Relaxed surfaces of KMo2O5 (C2/m)

Miller indices refer to the conventional cell with roughly a = 27.4 Å, b = 3.9 Å, c = 3.9 Å, beta = 90.3°. A slab's termination, or an adsorbate's site, needn't be the most stable one. Unless it was free, the lattice is the bulk crystal's, which may come from another functional.

A (100) slab (2 K, 4 Mo and 10 O atoms), relaxed in r2SCAN:
16
Lattice="3.9695 0 0 0 3.9649 0 0 0 25.9055" pbc="T T F"
K 2.643 0 7.802
O 0.764 1.982 7.934
Mo 0.567 1.982 9.73
O 0.646 0 9.806
O 2.708 1.982 9.799
O 0.831 1.982 11.863
Mo 0.76 0 11.975
O 2.768 0 11.976
O 1.202 0 13.93
Mo 3.209 0 13.931
O 3.138 1.982 14.043
O 3.323 0 16.099
O 1.262 1.982 16.107
Mo 3.402 1.982 16.175
O 3.205 1.982 17.971
K 1.327 0 18.104
